Relaxed surfaces of InSe (Pnnm)

Miller indices refer to the conventional cell with roughly a = 4.8 Å, b = 11.1 Å, c = 4.1 Å. A slab's termination, or an adsorbate's site, needn't be the most stable one. Unless it was free, the lattice is the bulk crystal's, which may come from another functional.

A (100) slab (12 In and 12 Se atoms), relaxed in r2SCAN:
24
Lattice="4.1327 0 0 0 11.0192 0 0 0 30.9847" pbc="T T F"
Se 2.066 1.327 6.879
In 0 1.6 8.326
Se 0 4.002 9.499
In 0 10.311 10.067
Se 2.066 8.67 10.506
In 2.066 4.135 11.142
Se 2.066 1.572 12.025
In 2.066 6.732 12.306
In 0 1.294 13.703
Se 0 7.307 13.922
Se 0 3.828 14.443
In 0 9.76 14.903
In 2.066 4.25 16.082
Se 2.066 9.338 16.542
Se 2.066 1.797 17.063
In 2.066 6.804 17.282
In 0 1.222 18.678
Se 0 7.082 18.96
In 0 9.645 19.843
Se 0 3.161 20.479
In 2.066 4.802 20.918
Se 2.066 9.511 21.486
In 2.066 7.109 22.658
Se 0 6.837 24.106

A (101) slab (16 In and 16 Se atoms), relaxed in r2SCAN with the first 16 atoms held:
32
Lattice="6.3821 0 0 0 11.0192 0 0 0 24.5217" pbc="T T F"
In 3.789 6.803 10.319
In 0.598 9.726 10.319
Se 4.077 1.677 10.564
Se 0.886 3.832 10.564
Se 1.174 7.187 10.808
Se 4.365 9.342 10.808
In 1.462 1.294 11.053
In 4.653 4.216 11.053
In 1.113 6.803 13.468
In 4.304 9.726 13.468
Se 1.401 1.677 13.713
Se 4.592 3.832 13.713
Se 4.88 7.187 13.957
Se 1.689 9.342 13.957
In 5.168 1.294 14.202
In 1.977 4.216 14.202
Se 0.585 1.592 7.267
Se 3.776 3.918 7.267
Se 4.126 7.25 7.698
Se 0.935 9.279 7.698
In 4.456 1.537 7.865
In 1.265 3.972 7.865
In 0.396 6.689 7.897
In 3.587 9.84 7.897
In 2.179 1.18 16.625
In 5.37 4.33 16.625
In 4.501 7.047 16.657
In 1.31 9.482 16.657
Se 4.831 1.74 16.824
Se 1.64 3.769 16.824
Se 1.99 7.101 17.254
Se 5.181 9.428 17.254

A (110) slab (12 In and 12 Se atoms), relaxed in r2SCAN with the first 10 atoms held:
24
Lattice="4.1327 0 0 0 12.0447 0 0 0 28.6975" pbc="T T F"
Se 2.066 6.52 11.619
Se 2.066 3.298 12.629
Se 0 9.473 12.974
In 0 6.846 13.308
In 2.066 1.281 14.345
In 2.066 10.501 14.353
In 0 4.936 15.39
Se 0 2.309 15.724
Se 2.066 8.484 16.069
Se 2.066 5.262 17.078
Se 2.066 4.094 7.017
Se 0 7.478 8.256
In 0 4.708 8.366
In 2.066 8.259 9.655
In 2.066 10.998 10.343
Se 0 0.507 10.742
In 0 3.33 10.871
In 0 8.452 17.827
Se 0 11.275 17.956
In 2.066 0.785 18.354
In 2.066 3.523 19.043
In 0 7.074 20.331
Se 0 4.304 20.441
Se 2.066 7.688 21.681

A (121) slab (16 In and 16 Se atoms), relaxed in r2SCAN:
32
Lattice="6.3821 0 0 -1.0299 12.6922 0 0 0 24.6297" pbc="T T F"
In 0.717 4.013 7.313
Se 4.08 4.543 7.639
Se 3.372 10.849 7.665
Se 0.883 0.536 8.049
In 0.968 11.06 8.432
Se 0.89 6.466 8.833
In 4.936 0.317 9.295
In 3.499 6.471 9.317
In 3.832 2.929 9.711
In 4.016 9.211 9.884
Se 0.345 9.532 10.363
Se 1.182 3.086 10.459
In 0.513 5.594 11.284
Se 4.295 4.933 11.455
Se 3.618 11.341 11.454
In 0.976 11.464 12.126
In 1.084 1.418 12.504
Se 4.824 1.541 13.176
Se 4.147 7.949 13.175
In 1.546 7.288 13.346
Se 0.878 9.797 14.17
Se 1.715 3.35 14.267
In 4.426 3.672 14.746
In 4.61 9.953 14.919
In 4.943 6.412 15.312
In 3.506 12.566 15.335
Se 1.17 6.416 15.796
In 1.092 1.822 16.197
Se 1.177 12.346 16.581
Se 5.07 2.033 16.964
Se 4.362 8.339 16.991
In 1.343 8.869 17.316

A (001) slab (24 In and 24 Se atoms), relaxed in r2SCAN:
48
Lattice="9.7266 0 0 4.8633 11.0192 0 0 0 26.738" pbc="T T F"
Se 2.516 1.525 7.325
Se 12.074 9.494 7.325
In 2.332 4.095 7.846
In 12.258 6.924 7.846
Se 9.519 3.657 8.912
Se 5.071 7.362 8.912
In 0.663 1.229 9.251
In 13.927 9.79 9.251
In 4.441 1.348 9.41
Se 4.581 3.966 9.377
Se 10.009 7.053 9.377
In 10.149 9.672 9.41
Se 6.966 1.736 11.103
In 7.908 4.203 11.055
In 6.682 6.816 11.055
Se 7.624 9.283 11.103
Se 2.359 1.673 11.37
Se 12.23 9.346 11.37
In 3.079 4.263 11.574
In 11.511 6.756 11.574
Se 9.612 3.81 13.15
Se 4.978 7.209 13.15
In 5.495 1.277 13.249
In 9.095 9.742 13.249
In 0.631 1.277 13.489
In 13.958 9.742 13.489
Se 4.748 3.81 13.588
Se 9.842 7.209 13.588
In 7.942 4.263 15.164
In 6.648 6.756 15.164
Se 7.223 1.673 15.368
Se 7.367 9.346 15.368
Se 2.102 1.736 15.635
Se 12.488 9.283 15.635
In 3.044 4.203 15.683
In 11.545 6.816 15.683
In 9.304 1.348 17.328
In 5.286 9.672 17.328
Se 9.445 3.966 17.361
Se 5.145 7.053 17.361
In 5.526 1.229 17.487
In 9.064 9.79 17.487
Se 4.656 3.657 17.826
Se 9.934 7.362 17.826
In 7.195 4.095 18.892
In 7.395 6.924 18.892
Se 7.38 1.525 19.413
Se 7.21 9.494 19.413
